Relaxed structures from a DFT study of an adlayer of atomic Br on Hf/N-terminated HfN(100)

They can include metastable forms and reference structures, such as a clean host or a free molecule. Learned potentials proposed many of the starting structures, and made any amorphous part.

A slab (BrHf40N40), relaxed in rev-vdW-DF2 with the first 40 atoms held:
81
Lattice="10.1277 0 0 0 10.1277 0 0 0 22.5" pbc="T T F"
N 0.01 0 6
Hf 5.074 0 6
N 3.048 1.013 6
Hf 8.112 1.013 6
Hf 1.023 2.026 6
N 6.087 2.026 6
Hf 4.061 3.038 6
N 9.125 3.038 6
N 2.035 4.051 6
Hf 7.099 4.051 6
Hf 0.01 5.064 6
N 5.074 5.064 6
Hf 3.048 6.077 6
N 8.112 6.077 6
N 1.023 7.089 6
Hf 6.087 7.089 6
N 4.061 8.102 6
Hf 9.125 8.102 6
Hf 2.035 9.115 6
N 7.099 9.115 6
Hf 0.01 0 8.265
N 5.074 0 8.265
Hf 3.048 1.013 8.265
N 8.112 1.013 8.265
N 1.023 2.026 8.265
Hf 6.087 2.026 8.265
N 4.061 3.038 8.265
Hf 9.125 3.038 8.265
Hf 2.035 4.051 8.265
N 7.099 4.051 8.265
N 0.01 5.064 8.265
Hf 5.074 5.064 8.265
N 3.048 6.077 8.265
Hf 8.112 6.077 8.265
Hf 1.023 7.089 8.265
N 6.087 7.089 8.265
Hf 4.061 8.102 8.265
N 9.125 8.102 8.265
N 2.035 9.115 8.265
Hf 7.099 9.115 8.265
Hf 5.083 0.017 10.525
Hf 8.095 1.022 10.525
Hf 1.023 2.026 10.531
Hf 4.078 3.029 10.526
Hf 7.09 4.034 10.525
Hf 0.007 5.066 10.531
Hf 3.046 6.074 10.531
Hf 6.087 7.089 10.531
Hf 9.127 8.104 10.531
Hf 2.038 9.113 10.531
N 0.004 0.005 10.559
N 3.05 1.013 10.561
N 6.087 2.026 10.587
N 9.123 3.038 10.561
N 2.041 4.046 10.559
N 5.074 5.062 10.561
N 8.107 6.071 10.559
N 1.023 7.089 10.55
N 4.066 8.108 10.559
N 7.099 9.117 10.561
Hf 3.049 1.012 12.715
Hf 9.124 3.038 12.715
Hf 2.031 4.053 12.708
Hf 5.073 5.063 12.715
Hf 8.114 6.081 12.708
Hf 1.023 7.089 12.71
Hf 4.059 8.098 12.708
Hf 7.099 9.115 12.715
Hf 0.014 10.125 12.708
N 8.122 1.007 12.802
N 4.05 3.044 12.803
N 7.105 4.062 12.802
N 5.068 10.118 12.803
N 1.022 2.025 12.852
Hf 6.086 2.026 12.896
N 0.006 5.064 12.854
N 3.047 6.073 12.854
N 6.086 7.089 12.852
N 9.126 8.105 12.854
N 2.039 9.114 12.854
Br 6.089 2.028 15.531

A slab (BrHf40N40), relaxed in rev-vdW-DF2 with the first 40 atoms held:
81
Lattice="10.1277 0 0 0 10.1277 0 0 0 22.5" pbc="T T F"
N 0.01 0 6
Hf 5.074 0 6
N 3.048 1.013 6
Hf 8.112 1.013 6
Hf 1.023 2.026 6
N 6.087 2.026 6
Hf 4.061 3.038 6
N 9.125 3.038 6
N 2.035 4.051 6
Hf 7.099 4.051 6
Hf 0.01 5.064 6
N 5.074 5.064 6
Hf 3.048 6.077 6
N 8.112 6.077 6
N 1.023 7.089 6
Hf 6.087 7.089 6
N 4.061 8.102 6
Hf 9.125 8.102 6
Hf 2.035 9.115 6
N 7.099 9.115 6
Hf 0.01 0 8.265
N 5.074 0 8.265
Hf 3.048 1.013 8.265
N 8.112 1.013 8.265
N 1.023 2.026 8.265
Hf 6.087 2.026 8.265
N 4.061 3.038 8.265
Hf 9.125 3.038 8.265
Hf 2.035 4.051 8.265
N 7.099 4.051 8.265
N 0.01 5.064 8.265
Hf 5.074 5.064 8.265
N 3.048 6.077 8.265
Hf 8.112 6.077 8.265
Hf 1.023 7.089 8.265
N 6.087 7.089 8.265
Hf 4.061 8.102 8.265
N 9.125 8.102 8.265
N 2.035 9.115 8.265
Hf 7.099 9.115 8.265
Hf 8.119 1.012 10.532
Hf 1.026 2.037 10.539
Hf 4.057 3.05 10.509
Hf 7.091 4.059 10.538
Hf 0.017 5.055 10.538
Hf 3.05 6.064 10.508
Hf 6.082 7.078 10.539
Hf 9.117 8.102 10.532
Hf 2.029 9.117 10.525
Hf 5.079 10.125 10.525
N 0.011 0.002 10.552
N 3.053 1.017 10.559
N 6.083 2.028 10.56
N 9.123 3.041 10.563
N 2.038 4.053 10.594
N 5.07 5.062 10.594
N 8.112 6.074 10.563
N 1.025 7.086 10.56
N 4.055 8.097 10.559
N 7.097 9.112 10.552
Hf 0.009 0.001 12.709
Hf 3.046 1.009 12.707
Hf 6.092 2.021 12.707
N 4.077 2.989 12.719
Hf 9.134 3.04 12.72
N 3.03 6.126 12.717
Hf 8.1 6.074 12.72
Hf 1.015 7.093 12.708
Hf 4.062 8.106 12.707
Hf 7.098 9.113 12.709
N 5.074 0 12.849
Hf 2.07 4.063 12.822
Hf 5.037 5.052 12.819
N 2.034 9.114 12.849
N 8.115 1.013 12.854
N 1.031 2.027 12.86
N 7.094 4.045 12.858
N 0.013 5.069 12.858
N 6.076 7.087 12.86
N 9.12 8.101 12.854
Br 3.539 4.558 15.311

A slab (Br2Hf40N40), relaxed in rev-vdW-DF2 with the first 40 atoms held:
82
Lattice="10.1277 0 0 0 10.1277 0 0 0 22.5" pbc="T T F"
N 0.01 0 6
Hf 5.074 0 6
N 3.048 1.013 6
Hf 8.112 1.013 6
Hf 1.023 2.026 6
N 6.087 2.026 6
Hf 4.061 3.038 6
N 9.125 3.038 6
N 2.035 4.051 6
Hf 7.099 4.051 6
Hf 0.01 5.064 6
N 5.074 5.064 6
Hf 3.048 6.077 6
N 8.112 6.077 6
N 1.023 7.089 6
Hf 6.087 7.089 6
N 4.061 8.102 6
Hf 9.125 8.102 6
Hf 2.035 9.115 6
N 7.099 9.115 6
Hf 0.01 0 8.265
N 5.074 0 8.265
Hf 3.048 1.013 8.265
N 8.112 1.013 8.265
N 1.023 2.026 8.265
Hf 6.087 2.026 8.265
N 4.061 3.038 8.265
Hf 9.125 3.038 8.265
Hf 2.035 4.051 8.265
N 7.099 4.051 8.265
N 0.01 5.064 8.265
Hf 5.074 5.064 8.265
N 3.048 6.077 8.265
Hf 8.112 6.077 8.265
Hf 1.023 7.089 8.265
N 6.087 7.089 8.265
Hf 4.061 8.102 8.265
N 9.125 8.102 8.265
N 2.035 9.115 8.265
Hf 7.099 9.115 8.265
Hf 5.074 0 10.533
Hf 8.131 1.005 10.523
Hf 1.016 2.007 10.523
Hf 4.069 3.057 10.523
Hf 7.081 4.058 10.523
Hf 0.01 5.064 10.533
Hf 3.067 6.069 10.523
Hf 6.08 7.071 10.523
Hf 9.133 8.121 10.523
Hf 2.017 9.122 10.523
N 0.01 0 10.586
N 3.05 1.018 10.569
N 6.092 2.024 10.569
N 9.12 3.04 10.569
N 2.034 4.046 10.569
N 5.074 5.064 10.586
N 8.114 6.082 10.569
N 1.028 7.088 10.569
N 4.056 8.104 10.569
N 7.098 9.109 10.569
Hf 3.048 1.008 12.715
Hf 6.082 2.027 12.715
Hf 9.131 3.037 12.715
Hf 2.037 4.056 12.715
Hf 8.112 6.071 12.715
Hf 1.018 7.091 12.715
Hf 4.067 8.101 12.715
Hf 7.101 9.12 12.715
N 8.104 1.022 12.8
N 1.033 2.035 12.8
N 4.052 3.029 12.8
N 7.109 4.042 12.8
N 3.04 6.086 12.8
N 6.096 7.099 12.8
N 9.116 8.093 12.8
N 2.045 9.106 12.8
Hf 0.01 0 12.905
N 5.074 0 12.855
N 0.011 5.064 12.855
Hf 5.074 5.064 12.905
Br 0.011 0.001 15.518
Br 5.075 5.065 15.518

A slab (Br2Hf40N40), relaxed in rev-vdW-DF2 with the first 40 atoms held:
82
Lattice="10.1277 0 0 0 10.1277 0 0 0 22.5" pbc="T T F"
N 0.01 0 6
Hf 5.074 0 6
N 3.048 1.013 6
Hf 8.112 1.013 6
Hf 1.023 2.026 6
N 6.087 2.026 6
Hf 4.061 3.038 6
N 9.125 3.038 6
N 2.035 4.051 6
Hf 7.099 4.051 6
Hf 0.01 5.064 6
N 5.074 5.064 6
Hf 3.048 6.077 6
N 8.112 6.077 6
N 1.023 7.089 6
Hf 6.087 7.089 6
N 4.061 8.102 6
Hf 9.125 8.102 6
Hf 2.035 9.115 6
N 7.099 9.115 6
Hf 0.01 0 8.265
N 5.074 0 8.265
Hf 3.048 1.013 8.265
N 8.112 1.013 8.265
N 1.023 2.026 8.265
Hf 6.087 2.026 8.265
N 4.061 3.038 8.265
Hf 9.125 3.038 8.265
Hf 2.035 4.051 8.265
N 7.099 4.051 8.265
N 0.01 5.064 8.265
Hf 5.074 5.064 8.265
N 3.048 6.077 8.265
Hf 8.112 6.077 8.265
Hf 1.023 7.089 8.265
N 6.087 7.089 8.265
Hf 4.061 8.102 8.265
N 9.125 8.102 8.265
N 2.035 9.115 8.265
Hf 7.099 9.115 8.265
Hf 5.082 0.016 10.522
Hf 8.093 1.024 10.523
Hf 1.025 2.027 10.53
Hf 4.084 3.027 10.522
Hf 7.1 4.051 10.524
Hf 10.116 5.076 10.522
Hf 3.047 6.075 10.53
Hf 6.106 7.079 10.524
Hf 9.118 8.086 10.522
Hf 2.036 9.115 10.531
N 3.052 1.014 10.556
N 6.09 2.029 10.595
N 9.124 3.04 10.57
N 2.036 4.051 10.566
N 5.076 5.062 10.569
N 8.109 6.073 10.595
N 1.02 7.088 10.556
N 4.073 8.104 10.565
N 7.1 9.115 10.569
N -0.001 10.126 10.565
Hf 0.019 0.004 12.706
Hf 3.049 1.011 12.713
Hf 9.126 3.039 12.721
Hf 2.036 4.051 12.707
Hf 5.075 5.064 12.721
Hf 1.024 7.091 12.713
Hf 4.053 8.099 12.706
Hf 7.1 9.115 12.719
N 8.123 1.006 12.801
N 4.053 3.045 12.797
N 7.101 4.052 12.77
N 0.018 5.058 12.797
N 6.076 7.097 12.802
N 9.132 8.116 12.793
N 5.069 10.115 12.793
N 1.024 2.029 12.854
Hf 6.085 2.022 12.915
N 3.048 6.073 12.854
Hf 8.114 6.082 12.915
N 2.036 9.115 12.856
Br 6.057 1.997 15.516
Br 8.148 6.109 15.516

A slab (Br2Hf40N40), relaxed in rev-vdW-DF2 with the first 40 atoms held:
82
Lattice="10.1277 0 0 0 10.1277 0 0 0 22.5" pbc="T T F"
N 0.01 0 6
Hf 5.074 0 6
N 3.048 1.013 6
Hf 8.112 1.013 6
Hf 1.023 2.026 6
N 6.087 2.026 6
Hf 4.061 3.038 6
N 9.125 3.038 6
N 2.035 4.051 6
Hf 7.099 4.051 6
Hf 0.01 5.064 6
N 5.074 5.064 6
Hf 3.048 6.077 6
N 8.112 6.077 6
N 1.023 7.089 6
Hf 6.087 7.089 6
N 4.061 8.102 6
Hf 9.125 8.102 6
Hf 2.035 9.115 6
N 7.099 9.115 6
Hf 0.01 0 8.265
N 5.074 0 8.265
Hf 3.048 1.013 8.265
N 8.112 1.013 8.265
N 1.023 2.026 8.265
Hf 6.087 2.026 8.265
N 4.061 3.038 8.265
Hf 9.125 3.038 8.265
Hf 2.035 4.051 8.265
N 7.099 4.051 8.265
N 0.01 5.064 8.265
Hf 5.074 5.064 8.265
N 3.048 6.077 8.265
Hf 8.112 6.077 8.265
Hf 1.023 7.089 8.265
N 6.087 7.089 8.265
Hf 4.061 8.102 8.265
N 9.125 8.102 8.265
N 2.035 9.115 8.265
Hf 7.099 9.115 8.265
Hf 8.111 0.997 10.523
Hf 1.025 2.04 10.537
Hf 4.057 3.049 10.506
Hf 7.092 4.06 10.537
Hf 0.02 5.057 10.536
Hf 3.055 6.063 10.506
Hf 6.091 7.093 10.531
Hf 9.1 8.112 10.523
Hf 2.03 9.119 10.524
Hf 5.098 10.116 10.518
N 0.009 0.002 10.559
N 3.06 1.014 10.564
N 6.086 2.027 10.568
N 9.12 3.036 10.568
N 2.04 4.054 10.593
N 5.074 5.066 10.605
N 8.114 6.078 10.571
N 1.02 7.092 10.567
N 4.058 8.099 10.568
N 7.098 9.113 10.589
Hf 0.012 0.003 12.713
Hf 3.042 1.011 12.704
Hf 6.095 2.022 12.713
N 4.081 2.985 12.712
Hf 9.138 3.047 12.718
N 3.034 6.13 12.712
Hf 8.102 6.074 12.725
Hf 1.022 7.093 12.707
Hf 4.064 8.108 12.712
N 5.067 0.007 12.798
N 8.123 1.025 12.798
Hf 2.07 4.062 12.827
Hf 5.037 5.048 12.828
N 6.07 7.076 12.81
N 9.133 8.095 12.797
N 2.035 9.115 12.85
N 1.03 2.031 12.861
N 7.095 4.046 12.861
N 0.017 5.074 12.859
Hf 7.102 9.116 12.905
Br 3.513 4.542 15.287
Br 7.127 9.127 15.518

A slab (Br2Hf40N40), relaxed in rev-vdW-DF2 with the first 40 atoms held:
82
Lattice="10.1277 0 0 0 10.1277 0 0 0 22.5" pbc="T T F"
N 0.01 0 6
Hf 5.074 0 6
N 3.048 1.013 6
Hf 8.112 1.013 6
Hf 1.023 2.026 6
N 6.087 2.026 6
Hf 4.061 3.038 6
N 9.125 3.038 6
N 2.035 4.051 6
Hf 7.099 4.051 6
Hf 0.01 5.064 6
N 5.074 5.064 6
Hf 3.048 6.077 6
N 8.112 6.077 6
N 1.023 7.089 6
Hf 6.087 7.089 6
N 4.061 8.102 6
Hf 9.125 8.102 6
Hf 2.035 9.115 6
N 7.099 9.115 6
Hf 0.01 0 8.265
N 5.074 0 8.265
Hf 3.048 1.013 8.265
N 8.112 1.013 8.265
N 1.023 2.026 8.265
Hf 6.087 2.026 8.265
N 4.061 3.038 8.265
Hf 9.125 3.038 8.265
Hf 2.035 4.051 8.265
N 7.099 4.051 8.265
N 0.01 5.064 8.265
Hf 5.074 5.064 8.265
N 3.048 6.077 8.265
Hf 8.112 6.077 8.265
Hf 1.023 7.089 8.265
N 6.087 7.089 8.265
Hf 4.061 8.102 8.265
N 9.125 8.102 8.265
N 2.035 9.115 8.265
Hf 7.099 9.115 8.265
Hf 8.12 1.013 10.531
Hf 1.029 2.041 10.537
Hf 4.06 3.049 10.505
Hf 7.101 4.078 10.532
Hf 0.003 5.064 10.53
Hf 3.05 6.064 10.507
Hf 6.1 7.068 10.532
Hf 9.108 8.085 10.523
Hf 2.028 9.122 10.524
Hf 5.079 10.123 10.525
N 3.055 1.019 10.554
N 6.089 2.035 10.566
N 9.123 3.044 10.571
N 2.036 4.057 10.602
N 5.071 5.062 10.609
N 8.114 6.075 10.599
N 1.022 7.088 10.568
N 4.061 8.093 10.565
N 7.099 9.11 10.559
N 0.007 10.124 10.557
Hf 0.014 0.008 12.705
Hf 3.047 1.009 12.704
Hf 6.093 2.017 12.705
N 4.082 2.987 12.708
Hf 9.137 3.042 12.725
N 3.03 6.129 12.713
Hf 1.016 7.094 12.713
Hf 4.058 8.11 12.704
Hf 7.1 9.114 12.713
N 7.086 4.039 12.817
Hf 2.071 4.061 12.833
N 0.029 5.062 12.801
Hf 5.034 5.051 12.833
N 6.067 7.089 12.815
N 9.128 8.115 12.793
N 8.117 1.014 12.854
N 1.033 2.033 12.862
Hf 8.098 6.076 12.921
N 2.031 9.115 12.851
N 5.074 10.127 12.85
Br 3.499 4.531 15.285
Br 8.192 6.123 15.526

A slab (Br4Hf40N40), relaxed in rev-vdW-DF2 with the first 40 atoms held:
84
Lattice="10.1277 0 0 0 10.1277 0 0 0 22.5" pbc="T T F"
N 0.01 0 6
Hf 5.074 0 6
N 3.048 1.013 6
Hf 8.112 1.013 6
Hf 1.023 2.026 6
N 6.087 2.026 6
Hf 4.061 3.038 6
N 9.125 3.038 6
N 2.035 4.051 6
Hf 7.099 4.051 6
Hf 0.01 5.064 6
N 5.074 5.064 6
Hf 3.048 6.077 6
N 8.112 6.077 6
N 1.023 7.089 6
Hf 6.087 7.089 6
N 4.061 8.102 6
Hf 9.125 8.102 6
Hf 2.035 9.115 6
N 7.099 9.115 6
Hf 0.01 0 8.265
N 5.074 0 8.265
Hf 3.048 1.013 8.265
N 8.112 1.013 8.265
N 1.023 2.026 8.265
Hf 6.087 2.026 8.265
N 4.061 3.038 8.265
Hf 9.125 3.038 8.265
Hf 2.035 4.051 8.265
N 7.099 4.051 8.265
N 0.01 5.064 8.265
Hf 5.074 5.064 8.265
N 3.048 6.077 8.265
Hf 8.112 6.077 8.265
Hf 1.023 7.089 8.265
N 6.087 7.089 8.265
Hf 4.061 8.102 8.265
N 9.125 8.102 8.265
N 2.035 9.115 8.265
Hf 7.099 9.115 8.265
Hf 8.109 1.014 10.514
Hf 1.012 2.002 10.514
Hf 4.085 3.027 10.514
Hf 7.1 4.051 10.515
Hf 10.115 5.076 10.514
Hf 3.061 6.1 10.514
Hf 6.091 7.088 10.514
Hf 9.127 8.107 10.514
Hf 2.036 9.115 10.515
Hf 5.073 10.124 10.514
N 3.049 1.011 10.573
N 6.09 2.022 10.609
N 9.124 3.038 10.574
N 2.036 4.051 10.588
N 5.076 5.065 10.573
N 8.11 6.08 10.608
N 1.023 7.091 10.573
N 4.065 8.105 10.609
N 7.1 9.115 10.589
N 0.007 10.125 10.608
Hf 3.049 1.014 12.72
Hf 9.127 3.039 12.72
Hf 2.036 4.051 12.705
Hf 5.073 5.064 12.72
Hf 1.024 7.089 12.72
Hf 7.1 9.115 12.732
N 8.112 1.012 12.758
N 1.03 2.035 12.794
N 4.052 3.045 12.795
N 7.1 4.051 12.754
N 0.021 5.057 12.793
N 3.042 6.066 12.795
N 6.089 7.09 12.758
N 9.124 8.103 12.758
N 2.037 9.115 12.754
N 5.075 10.126 12.758
Hf 0.013 0.004 12.944
Hf 6.083 2.027 12.944
Hf 8.117 6.075 12.944
Hf 4.06 8.098 12.944
Br 0.018 0.004 15.497
Br 6.092 2.03 15.497
Br 8.119 6.075 15.497
Br 4.068 8.102 15.497

A slab (Br4Hf40N40), relaxed in rev-vdW-DF2 with the first 40 atoms held:
84
Lattice="10.1277 0 0 0 10.1277 0 0 0 22.5" pbc="T T F"
N 0.01 0 6
Hf 5.074 0 6
N 3.048 1.013 6
Hf 8.112 1.013 6
Hf 1.023 2.026 6
N 6.087 2.026 6
Hf 4.061 3.038 6
N 9.125 3.038 6
N 2.035 4.051 6
Hf 7.099 4.051 6
Hf 0.01 5.064 6
N 5.074 5.064 6
Hf 3.048 6.077 6
N 8.112 6.077 6
N 1.023 7.089 6
Hf 6.087 7.089 6
N 4.061 8.102 6
Hf 9.125 8.102 6
Hf 2.035 9.115 6
N 7.099 9.115 6
Hf 0.01 0 8.265
N 5.074 0 8.265
Hf 3.048 1.013 8.265
N 8.112 1.013 8.265
N 1.023 2.026 8.265
Hf 6.087 2.026 8.265
N 4.061 3.038 8.265
Hf 9.125 3.038 8.265
Hf 2.035 4.051 8.265
N 7.099 4.051 8.265
N 0.01 5.064 8.265
Hf 5.074 5.064 8.265
N 3.048 6.077 8.265
Hf 8.112 6.077 8.265
Hf 1.023 7.089 8.265
N 6.087 7.089 8.265
Hf 4.061 8.102 8.265
N 9.125 8.102 8.265
N 2.035 9.115 8.265
Hf 7.099 9.115 8.265
Hf 8.137 1.001 10.514
Hf 1.023 2.026 10.515
Hf 4.036 3.05 10.514
Hf 7.112 4.076 10.514
Hf 0.014 5.061 10.514
Hf 3.051 6.081 10.514
Hf 6.087 7.09 10.515
Hf 9.123 8.098 10.514
Hf 2.032 9.117 10.514
Hf 5.062 10.103 10.514
N 3.048 1.012 10.572
N 6.087 2.026 10.588
N 9.126 3.039 10.572
N 2.033 4.055 10.608
N 5.074 5.065 10.572
N 8.116 6.08 10.607
N 1.023 7.09 10.589
N 4.058 8.099 10.608
N 7.1 9.114 10.572
N 0.013 10.124 10.608
Hf 3.049 1.013 12.72
Hf 6.087 2.026 12.704
Hf 9.124 3.038 12.72
Hf 5.075 5.063 12.72
Hf 1.023 7.09 12.732
Hf 7.099 9.116 12.72
N 5.081 0.01 12.794
N 8.102 1.019 12.794
N 1.023 2.026 12.755
N 4.071 3.032 12.794
N 7.093 4.041 12.794
N 0.011 5.065 12.758
N 3.047 6.078 12.758
N 6.087 7.089 12.755
N 9.126 8.101 12.758
N 2.035 9.114 12.758
Hf 0.006 0.002 12.944
Hf 2.039 4.049 12.944
Hf 8.111 6.073 12.944
Hf 4.063 8.106 12.944
Br 0.012 0.002 15.498
Br 2.035 4.05 15.498
Br 8.11 6.078 15.498
Br 4.064 8.1 15.498

A slab (Br4Hf40N40), relaxed in rev-vdW-DF2 with the first 40 atoms held:
84
Lattice="10.1277 0 0 0 10.1277 0 0 0 22.5" pbc="T T F"
N 0.01 0 6
Hf 5.074 0 6
N 3.048 1.013 6
Hf 8.112 1.013 6
Hf 1.023 2.026 6
N 6.087 2.026 6
Hf 4.061 3.038 6
N 9.125 3.038 6
N 2.035 4.051 6
Hf 7.099 4.051 6
Hf 0.01 5.064 6
N 5.074 5.064 6
Hf 3.048 6.077 6
N 8.112 6.077 6
N 1.023 7.089 6
Hf 6.087 7.089 6
N 4.061 8.102 6
Hf 9.125 8.102 6
Hf 2.035 9.115 6
N 7.099 9.115 6
Hf 0.01 0 8.265
N 5.074 0 8.265
Hf 3.048 1.013 8.265
N 8.112 1.013 8.265
N 1.023 2.026 8.265
Hf 6.087 2.026 8.265
N 4.061 3.038 8.265
Hf 9.125 3.038 8.265
Hf 2.035 4.051 8.265
N 7.099 4.051 8.265
N 0.01 5.064 8.265
Hf 5.074 5.064 8.265
N 3.048 6.077 8.265
Hf 8.112 6.077 8.265
Hf 1.023 7.089 8.265
N 6.087 7.089 8.265
Hf 4.061 8.102 8.265
N 9.125 8.102 8.265
N 2.035 9.115 8.265
Hf 7.099 9.115 8.265
Hf 5.082 0.017 10.512
Hf 8.114 1.018 10.513
Hf 1.018 2.006 10.516
Hf 4.095 3.044 10.515
Hf 7.077 4.056 10.526
Hf 10.11 5.075 10.512
Hf 3.064 6.067 10.5
Hf 6.106 7.057 10.516
Hf 9.122 8.11 10.51
Hf 2.013 9.125 10.515
N 0.003 0.001 10.599
N 3.054 1.018 10.572
N 6.094 2.025 10.612
N 9.12 3.042 10.587
N 2.034 4.047 10.593
N 5.072 5.064 10.603
N 8.112 6.077 10.611
N 1.024 7.086 10.575
N 4.065 8.103 10.593
N 7.096 9.111 10.591
Hf 3.046 1.004 12.715
N 8.122 1.014 12.745
Hf 9.131 3.039 12.728
Hf 2.043 4.058 12.72
N 3.014 6.091 12.735
Hf 1.011 7.092 12.718
Hf 4.057 8.089 12.72
N 9.122 8.116 12.742
Hf 7.1 9.123 12.732
N 1.033 2.039 12.794
N 4.055 3.028 12.776
N 7.096 4.05 12.788
N 0.028 5.051 12.772
N 6.093 7.102 12.782
N 2.045 9.103 12.796
N 5.062 10.105 12.772
Hf 0.016 0.004 12.936
Hf 6.084 2.014 12.949
Hf 5.059 5.071 12.928
Hf 8.119 6.081 12.948
Br 0.023 0.015 15.496
Br 6.168 1.706 15.486
Br 4.601 5.309 15.455
Br 8.446 6.156 15.483

A slab (Br4Hf40N40), relaxed in rev-vdW-DF2 with the first 40 atoms held:
84
Lattice="10.1277 0 0 0 10.1277 0 0 0 22.5" pbc="T T F"
N 0.01 0 6
Hf 5.074 0 6
N 3.048 1.013 6
Hf 8.112 1.013 6
Hf 1.023 2.026 6
N 6.087 2.026 6
Hf 4.061 3.038 6
N 9.125 3.038 6
N 2.035 4.051 6
Hf 7.099 4.051 6
Hf 0.01 5.064 6
N 5.074 5.064 6
Hf 3.048 6.077 6
N 8.112 6.077 6
N 1.023 7.089 6
Hf 6.087 7.089 6
N 4.061 8.102 6
Hf 9.125 8.102 6
Hf 2.035 9.115 6
N 7.099 9.115 6
Hf 0.01 0 8.265
N 5.074 0 8.265
Hf 3.048 1.013 8.265
N 8.112 1.013 8.265
N 1.023 2.026 8.265
Hf 6.087 2.026 8.265
N 4.061 3.038 8.265
Hf 9.125 3.038 8.265
Hf 2.035 4.051 8.265
N 7.099 4.051 8.265
N 0.01 5.064 8.265
Hf 5.074 5.064 8.265
N 3.048 6.077 8.265
Hf 8.112 6.077 8.265
Hf 1.023 7.089 8.265
N 6.087 7.089 8.265
Hf 4.061 8.102 8.265
N 9.125 8.102 8.265
N 2.035 9.115 8.265
Hf 7.099 9.115 8.265
Hf 8.141 1.028 10.518
Hf 0.993 2.011 10.518
Hf 4.066 3.059 10.511
Hf 7.099 4.051 10.505
Hf 0.005 5.043 10.511
Hf 3.077 6.092 10.518
Hf 6.057 7.075 10.518
Hf 9.13 8.123 10.511
Hf 2.035 9.115 10.505
Hf 5.069 10.107 10.511
N 3.046 1.019 10.593
N 6.089 2.02 10.593
N 9.121 3.042 10.601
N 2.035 4.051 10.588
N 5.077 5.061 10.601
N 8.11 6.083 10.593
N 1.025 7.084 10.593
N 4.058 8.106 10.601
N 7.099 9.115 10.588
N 0.013 10.125 10.601
Hf 3.053 1 12.727
Hf 6.082 2.038 12.727
Hf 2.036 4.051 12.722
N 7.1 4.051 12.726
Hf 8.117 6.064 12.727
Hf 1.018 7.102 12.727
N 2.036 9.115 12.726
Hf 7.099 9.115 12.722
N 5.091 0.02 12.769
N 8.104 1.017 12.793
N 1.031 2.021 12.793
N 4.044 3.018 12.769
N 0.027 5.084 12.769
N 3.04 6.081 12.793
N 6.095 7.085 12.793
N 9.108 8.082 12.769
Hf 9.127 3.049 12.935
Hf 5.072 5.053 12.934
Hf 4.063 8.112 12.935
Hf 0.008 10.117 12.934
Br 9.062 3.402 15.473
Br 5.14 4.703 15.472
Br 3.998 8.467 15.473
Br 0.075 9.766 15.472

A slab (Br5Hf40N40), relaxed in rev-vdW-DF2 with the first 40 atoms held:
85
Lattice="10.1277 0 0 0 10.1277 0 0 0 22.5" pbc="T T F"
N 0.01 0 6
Hf 5.074 0 6
N 3.048 1.013 6
Hf 8.112 1.013 6
Hf 1.023 2.026 6
N 6.087 2.026 6
Hf 4.061 3.038 6
N 9.125 3.038 6
N 2.035 4.051 6
Hf 7.099 4.051 6
Hf 0.01 5.064 6
N 5.074 5.064 6
Hf 3.048 6.077 6
N 8.112 6.077 6
N 1.023 7.089 6
Hf 6.087 7.089 6
N 4.061 8.102 6
Hf 9.125 8.102 6
Hf 2.035 9.115 6
N 7.099 9.115 6
Hf 0.01 0 8.265
N 5.074 0 8.265
Hf 3.048 1.013 8.265
N 8.112 1.013 8.265
N 1.023 2.026 8.265
Hf 6.087 2.026 8.265
N 4.061 3.038 8.265
Hf 9.125 3.038 8.265
Hf 2.035 4.051 8.265
N 7.099 4.051 8.265
N 0.01 5.064 8.265
Hf 5.074 5.064 8.265
N 3.048 6.077 8.265
Hf 8.112 6.077 8.265
Hf 1.023 7.089 8.265
N 6.087 7.089 8.265
Hf 4.061 8.102 8.265
N 9.125 8.102 8.265
N 2.035 9.115 8.265
Hf 7.099 9.115 8.265
Hf 5.074 0 10.508
Hf 8.112 1.013 10.508
Hf 1.023 2.026 10.508
Hf 4.061 3.039 10.508
Hf 7.099 4.051 10.508
Hf 0.01 5.064 10.508
Hf 3.048 6.077 10.508
Hf 6.086 7.09 10.508
Hf 9.125 8.102 10.508
Hf 2.036 9.115 10.508
N 0.01 0 10.611
N 3.048 1.013 10.584
N 6.087 2.026 10.611
N 9.125 3.038 10.584
N 2.036 4.051 10.611
N 5.074 5.064 10.584
N 8.112 6.077 10.611
N 1.023 7.089 10.584
N 4.061 8.102 10.611
N 7.099 9.115 10.584
Hf 3.048 1.013 12.725
Hf 9.127 3.039 12.725
Hf 5.074 5.064 12.725
Hf 1.022 7.089 12.725
Hf 7.099 9.115 12.725
N 5.074 0 12.752
N 8.112 1.013 12.752
N 1.023 2.025 12.752
N 4.062 3.039 12.751
N 7.099 4.051 12.752
N 0.01 5.064 12.752
N 3.048 6.076 12.752
N 6.087 7.09 12.752
N 9.125 8.102 12.752
N 2.036 9.115 12.752
Hf 0.009 -0.001 12.949
Hf 6.087 2.026 12.949
Hf 2.038 4.051 12.949
Hf 8.111 6.077 12.949
Hf 4.061 8.102 12.949
Br 0.012 0.001 15.487
Br 6.088 2.026 15.487
Br 2.036 4.051 15.487
Br 8.116 6.076 15.487
Br 4.061 8.102 15.487
